Relaxed structures from a DFT study of Cd on Si's site in SiC (P63mc); 4H polytype, hexagonal (h) Si site

They can include metastable forms, forms that only their symmetry keeps from distorting, and reference structures, such as a clean host or a free molecule. Many lattices were held, and may come from another functional.

A supercell with the defect (36 C, 1 Cd and 35 Si atoms, charge -2), relaxed in r2SCAN:
72
Lattice="9.228 0 0 4.614 7.9917 0 0 0 10.0714" pbc="T T T"
Si 3.072 0.002 0.013
Si 6.158 0.001 0.012
Si 1.565 2.677 0.009
Si 4.615 2.672 0.012
Si 7.666 2.677 0.009
Si 3.086 5.322 0.012
Si 6.145 5.321 0.012
Si 9.229 5.321 0.013
Si 4.615 7.961 0.009
C 1.735 2.775 1.801
C 7.495 2.775 1.801
C 4.615 7.764 1.801
C 3.075 -0.001 1.894
C 6.155 0 1.894
C 4.615 2.653 1.896
C 6.162 5.331 1.896
C 9.229 5.324 1.894
C 12.297 5.331 1.896
Si 3.075 1.8 2.501
Si 6.155 1.8 2.501
Cd 9.229 1.774 2.547
Si 4.615 4.438 2.504
Si 7.67 4.424 2.501
Si 10.789 4.424 2.501
Si 6.13 7.091 2.501
Si 9.229 7.102 2.514
Si 12.328 7.091 2.501
C 3.071 1.779 4.412
C 6.158 1.779 4.412
C 4.615 4.438 4.408
C 7.691 4.431 4.412
C 10.768 4.432 4.412
C 6.147 7.105 4.412
C 9.229 7.102 4.414
C 12.312 7.105 4.412
C 9.229 1.775 4.698
Si 3.07 0.003 5.025
Si 6.161 0.003 5.025
Si 4.615 2.658 5.023
Si 6.157 5.329 5.023
Si 9.229 5.318 5.025
Si 12.301 5.329 5.023
Si 9.229 0.01 5.079
Si 7.701 2.657 5.079
Si 10.758 2.657 5.079
C 6.154 -0.001 6.922
C 4.615 2.662 6.91
C 3.077 5.327 6.91
C 6.154 5.327 6.91
C 9.229 5.325 6.922
C 7.69 7.991 6.922
C 1.563 2.676 6.967
C 7.667 2.676 6.967
C 4.615 7.963 6.967
Si 1.537 0.888 7.573
Si 4.615 0.89 7.554
Si 7.693 0.888 7.573
Si 9.229 3.548 7.573
Si 3.092 3.559 7.561
Si 6.139 3.559 7.561
Si 4.615 6.198 7.561
Si 7.689 6.213 7.554
Si 10.77 6.213 7.554
C 4.615 0.888 9.449
C 3.098 3.563 9.423
C 6.132 3.562 9.423
C 4.616 6.19 9.423
C 7.69 6.213 9.449
C 10.769 6.214 9.449
C 1.541 0.886 9.456
C 7.69 0.886 9.456
C 9.229 3.552 9.456

A supercell with the defect (128 C, 1 Cd and 127 Si atoms, charge -2), relaxed in r2SCAN:
256
Lattice="12.304 0 0 6.152 10.6556 0 0 0 20.1428" pbc="T T T"
Si 3.067 0.004 0.009
Si 6.151 0.002 0.005
Si 9.235 0.004 0.009
Si 1.562 2.678 0.005
Si 4.613 2.67 0.002
Si 7.689 2.669 0.001
Si 10.74 2.678 0.004
Si 3.081 5.324 0.002
Si 9.222 5.324 0.002
Si 12.303 5.317 0.009
Si 4.618 7.988 0.001
Si 7.684 7.988 0.002
Si 10.762 7.989 0.006
Si 13.844 7.989 0.005
Si 6.151 10.625 0.004
C 1.748 2.786 1.796
C 10.554 2.79 1.797
C 6.154 10.408 1.797
C 3.074 0.002 1.891
C 9.23 0.001 1.891
C 4.646 2.662 1.888
C 7.659 2.661 1.887
C 6.152 5.328 1.883
C 12.304 5.325 1.89
C 9.214 5.356 1.887
C 15.394 5.356 1.887
C 7.707 7.966 1.887
C 10.767 7.992 1.891
C 13.841 7.992 1.89
C 16.9 7.966 1.887
C 12.304 10.654 1.89
Si 3.086 1.803 2.5
Si 6.153 1.781 2.514
Si 9.219 1.803 2.501
Cd 12.302 1.774 2.532
Si 4.615 4.441 2.509
Si 7.692 4.441 2.509
Si 10.741 4.436 2.502
Si 13.87 4.435 2.5
Si 6.153 7.106 2.508
Si 9.223 7.101 2.513
Si 12.304 7.096 2.515
Si 15.385 7.102 2.514
Si 7.674 9.748 2.502
Si 16.937 9.747 2.501
Si 10.76 9.772 2.515
Si 13.849 9.772 2.515
C 3.076 1.783 4.413
C 6.154 1.778 4.415
C 9.232 1.783 4.413
C 4.617 4.442 4.412
C 7.691 4.442 4.411
C 10.765 4.437 4.414
C 13.848 4.437 4.413
C 6.154 7.105 4.411
C 9.229 7.105 4.415
C 12.306 7.104 4.413
C 15.383 7.105 4.415
C 7.687 9.769 4.414
C 10.767 9.77 4.413
C 13.845 9.77 4.413
C 16.926 9.768 4.413
C 12.306 1.778 4.693
Si 3.067 0.007 5.022
Si 6.153 0.002 5.029
Si 9.239 0.007 5.022
Si 4.609 2.663 5.03
Si 7.697 2.663 5.03
Si 6.153 5.329 5.028
Si 9.234 5.324 5.03
Si 12.305 5.317 5.022
Si 15.377 5.324 5.03
Si 7.689 7.999 5.03
Si 10.766 7.992 5.028
Si 13.844 7.992 5.029
Si 16.921 7.999 5.03
Si 12.305 0.012 5.071
Si 10.776 2.659 5.071
Si 13.833 2.659 5.07
C 3.074 0.001 6.924
C 6.152 0.001 6.924
C 9.23 0.001 6.924
C 4.616 2.667 6.929
C 7.688 2.667 6.929
C 3.079 5.328 6.928
C 6.152 5.328 6.925
C 9.225 5.328 6.928
C 12.304 5.326 6.924
C 4.616 7.989 6.929
C 7.689 7.989 6.928
C 10.766 7.992 6.924
C 13.843 7.991 6.924
C 1.562 2.678 6.97
C 10.742 2.678 6.971
C 6.152 10.628 6.971
Si 4.611 0.889 7.549
Si 7.692 0.888 7.549
Si 10.766 6.212 7.549
Si 13.841 6.212 7.549
Si 9.225 8.881 7.548
Si 12.303 8.879 7.548
Si 15.381 8.88 7.549
Si 1.535 0.889 7.561
Si 10.768 0.889 7.561
Si 12.303 3.548 7.561
Si 3.083 3.555 7.571
Si 6.151 3.55 7.551
Si 9.22 3.555 7.571
Si 4.613 6.216 7.551
Si 7.69 6.216 7.551
Si 6.151 8.87 7.571
C 4.612 0.887 9.449
C 7.688 0.887 9.449
C 10.764 6.213 9.449
C 13.841 6.213 9.449
C 9.225 8.878 9.449
C 12.302 8.878 9.447
C 15.379 8.878 9.449
C 1.538 0.885 9.46
C 10.762 0.885 9.46
C 3.082 3.555 9.465
C 6.15 3.55 9.451
C 9.218 3.555 9.466
C 12.302 3.552 9.46
C 4.612 6.214 9.451
C 7.688 6.214 9.451
C 6.15 8.868 9.466
Si 3.075 -0.001 10.072
Si 6.151 -0.001 10.068
Si 9.227 -0.001 10.072
Si 1.539 2.664 10.073
Si 4.615 2.664 10.074
Si 7.687 2.664 10.074
Si 10.763 2.664 10.073
Si 3.077 5.328 10.074
Si 6.151 5.327 10.069
Si 9.225 5.328 10.074
Si 12.303 5.327 10.072
Si 4.612 7.988 10.074
Si 7.69 7.988 10.074
Si 10.765 7.991 10.068
Si 13.841 7.991 10.068
Si 6.151 10.652 10.073
C 0 -0.001 11.962
C 3.077 -0.001 11.961
C 9.226 -0.001 11.961
C 1.538 2.664 11.962
C 4.615 2.662 11.962
C 7.688 2.662 11.962
C 10.765 2.664 11.962
C 6.152 5.328 11.958
C 9.228 5.33 11.962
C 12.304 5.329 11.961
C 15.379 5.33 11.962
C 7.692 7.991 11.962
C 10.767 7.992 11.957
C 13.841 7.992 11.957
C 16.916 7.991 11.962
C 12.304 10.654 11.957
Si 3.077 1.776 12.592
Si 6.153 1.774 12.59
Si 9.229 1.776 12.592
Si 12.305 1.777 12.592
Si 4.615 4.44 12.59
Si 7.691 4.44 12.59
Si 10.767 4.441 12.592
Si 13.842 4.441 12.592
Si 6.153 7.104 12.59
Si 9.231 7.105 12.59
Si 12.305 7.105 12.591
Si 15.379 7.105 12.59
Si 7.691 9.769 12.592
Si 10.767 9.768 12.591
Si 13.842 9.768 12.591
Si 16.918 9.769 12.592
C 3.078 1.777 14.481
C 6.154 1.775 14.478
C 9.23 1.777 14.482
C 12.306 1.778 14.482
C 4.616 4.442 14.479
C 7.692 4.442 14.48
C 10.769 4.442 14.482
C 13.843 4.442 14.481
C 6.154 7.106 14.48
C 9.233 7.107 14.478
C 12.306 7.106 14.483
C 15.379 7.107 14.478
C 7.693 9.77 14.482
C 10.769 9.769 14.483
C 13.843 9.769 14.483
C 16.92 9.77 14.482
Si 0.001 0.002 15.112
Si 3.077 0.001 15.111
Si 6.153 0 15.111
Si 9.229 0.001 15.111
Si 1.538 2.664 15.111
Si 4.617 2.663 15.105
Si 7.689 2.663 15.105
Si 10.768 2.664 15.112
Si 6.153 5.329 15.107
Si 9.23 5.331 15.105
Si 12.305 5.328 15.111
Si 15.38 5.331 15.105
Si 7.694 7.992 15.105
Si 10.768 7.993 15.111
Si 13.843 7.993 15.111
Si 16.916 7.992 15.105
C 3.077 0 16.992
C 6.152 0 16.994
C 9.228 0 16.992
C 1.54 2.665 16.99
C 4.619 2.662 16.981
C 7.686 2.662 16.981
C 10.765 2.665 16.99
C 6.152 5.328 16.987
C 9.229 5.333 16.981
C 12.304 5.328 16.992
C 15.38 5.333 16.981
C 7.695 7.99 16.981
C 10.767 7.992 16.994
C 13.842 7.992 16.994
C 16.914 7.99 16.981
C 6.152 10.654 16.99
Si 1.536 0.888 17.636
Si 4.612 0.889 17.63
Si 7.691 0.888 17.63
Si 10.766 0.888 17.636
Si 3.084 3.557 17.614
Si 6.151 3.551 17.624
Si 9.218 3.557 17.615
Si 12.303 3.55 17.636
Si 4.613 6.216 17.624
Si 7.69 6.216 17.624
Si 10.765 6.214 17.63
Si 13.842 6.214 17.63
Si 6.151 8.869 17.615
Si 9.226 8.88 17.63
Si 12.303 8.879 17.632
Si 15.381 8.88 17.63
C 1.536 0.887 19.516
C 4.612 0.887 19.518
C 7.688 0.887 19.518
C 10.764 0.887 19.516
C 12.302 3.55 19.516
C 3.095 3.562 19.477
C 6.15 3.551 19.509
C 9.205 3.562 19.477
C 4.613 6.214 19.509
C 7.688 6.214 19.509
C 10.764 6.213 19.518
C 13.841 6.213 19.518
C 6.15 8.853 19.477
C 9.225 8.878 19.518
C 12.302 8.878 19.52
C 15.379 8.878 19.518
Si 6.151 5.327 20.14

A supercell with the defect (36 C, 1 Cd and 35 Si atoms, charge -2), relaxed in HSE06 with r2SCAN's correction to the forces for the k-mesh:
72
Lattice="9.2062 0 0 4.6031 7.9728 0 0 0 10.0483" pbc="T T T"
Si 3.061 0.001 0.01
Si 6.139 0.001 0.01
Si 1.557 2.67 0.004
Si 4.6 2.665 0.01
Si 7.643 2.67 0.004
Si 3.074 5.309 0.01
Si 6.126 5.308 0.01
Si 9.203 5.307 0.01
Si 4.6 7.942 0.004
C 1.729 2.769 1.794
C 7.477 2.769 1.794
C 4.603 7.748 1.794
C 3.067 0 1.888
C 6.139 0 1.888
C 4.603 2.647 1.89
C 6.146 5.32 1.89
C 9.206 5.313 1.888
C 12.266 5.32 1.89
Si 3.07 1.798 2.494
Si 6.142 1.798 2.494
Cd 9.209 1.774 2.539
Si 4.606 4.431 2.497
Si 7.654 4.417 2.494
Si 10.764 4.417 2.494
Si 6.118 7.078 2.494
Si 9.209 7.089 2.507
Si 12.3 7.078 2.494
C 3.069 1.782 4.399
C 6.149 1.782 4.4
C 4.609 4.435 4.395
C 7.677 4.428 4.399
C 10.748 4.429 4.4
C 6.138 7.095 4.4
C 9.212 7.093 4.402
C 12.288 7.096 4.399
C 9.212 1.778 4.685
Si 3.064 0.008 5.011
Si 6.148 0.008 5.011
Si 4.606 2.657 5.009
Si 6.144 5.321 5.009
Si 9.209 5.31 5.011
Si 12.274 5.321 5.009
Si 9.209 0.013 5.064
Si 7.683 2.656 5.064
Si 10.735 2.656 5.064
C 3.069 0.001 6.904
C 6.139 0.001 6.903
C 1.56 2.672 6.949
C 4.604 2.657 6.891
C 7.648 2.672 6.948
C 3.069 5.316 6.891
C 6.139 5.316 6.891
C 9.207 5.314 6.904
C 4.604 7.945 6.949
Si 4.601 0.887 7.535
Si 6.12 3.55 7.54
Si 3.082 3.55 7.54
Si 4.601 6.181 7.541
Si 7.667 6.197 7.535
Si 10.741 6.197 7.535
Si 1.531 0.885 7.552
Si 7.672 0.885 7.552
Si 9.204 3.539 7.552
C 1.53 0.88 9.431
C 4.597 0.882 9.425
C 7.664 0.88 9.431
C 9.2 3.54 9.431
C 3.084 3.551 9.398
C 6.11 3.55 9.398
C 4.597 6.171 9.398
C 7.664 6.195 9.425
C 10.736 6.195 9.425

A supercell with the defect (36 C, 1 Cd and 35 Si atoms, charge -2), relaxed in PBEsol with r2SCAN's correction to the forces for the k-mesh:
72
Lattice="9.2371 0 0 4.6185 7.9995 0 0 0 10.0796" pbc="T T T"
Si 3.07 0.001 0.01
Si 6.16 0.001 0.01
Si 1.559 2.678 0.003
Si 4.615 2.674 0.012
Si 7.671 2.678 0.003
Si 3.084 5.326 0.012
Si 6.146 5.326 0.012
Si 9.233 5.325 0.01
Si 4.615 7.97 0.003
C 1.728 2.775 1.803
C 7.51 2.775 1.802
C 4.619 7.781 1.802
C 3.078 0 1.894
C 6.16 0 1.894
C 4.619 2.655 1.897
C 6.167 5.337 1.897
C 9.237 5.331 1.894
C 12.307 5.337 1.897
Si 3.079 1.802 2.503
Si 6.163 1.803 2.503
Cd 9.24 1.779 2.547
Si 4.621 4.446 2.504
Si 7.682 4.432 2.503
Si 10.798 4.433 2.503
Si 6.14 7.103 2.503
Si 9.24 7.113 2.514
Si 12.34 7.104 2.503
C 3.08 1.788 4.412
C 6.17 1.788 4.413
C 7.704 4.444 4.413
C 10.784 4.444 4.413
C 4.625 4.451 4.409
C 6.159 7.12 4.413
C 9.244 7.117 4.415
C 12.329 7.12 4.412
C 9.244 1.784 4.691
Si 3.075 0.008 5.027
Si 6.169 0.008 5.027
Si 4.622 2.666 5.024
Si 6.165 5.339 5.024
Si 9.24 5.328 5.027
Si 12.316 5.339 5.024
Si 9.241 0.012 5.077
Si 7.708 2.667 5.078
Si 10.773 2.666 5.078
C 3.079 0 6.925
C 6.16 0 6.925
C 4.619 2.665 6.912
C 3.079 5.333 6.912
C 6.16 5.333 6.913
C 9.238 5.332 6.925
C 1.564 2.68 6.969
C 7.674 2.681 6.969
C 4.619 7.972 6.969
Si 1.536 0.888 7.574
Si 4.617 0.89 7.558
Si 7.698 0.888 7.574
Si 3.093 3.562 7.564
Si 6.14 3.562 7.565
Si 9.235 3.551 7.574
Si 4.617 6.201 7.564
Si 7.693 6.218 7.559
Si 10.778 6.218 7.558
C 3.093 3.563 9.429
C 6.13 3.561 9.429
C 4.612 6.192 9.429
C 1.534 0.883 9.459
C 4.612 0.885 9.455
C 7.69 0.883 9.459
C 9.23 3.551 9.459
C 7.689 6.215 9.455
C 10.772 6.216 9.455
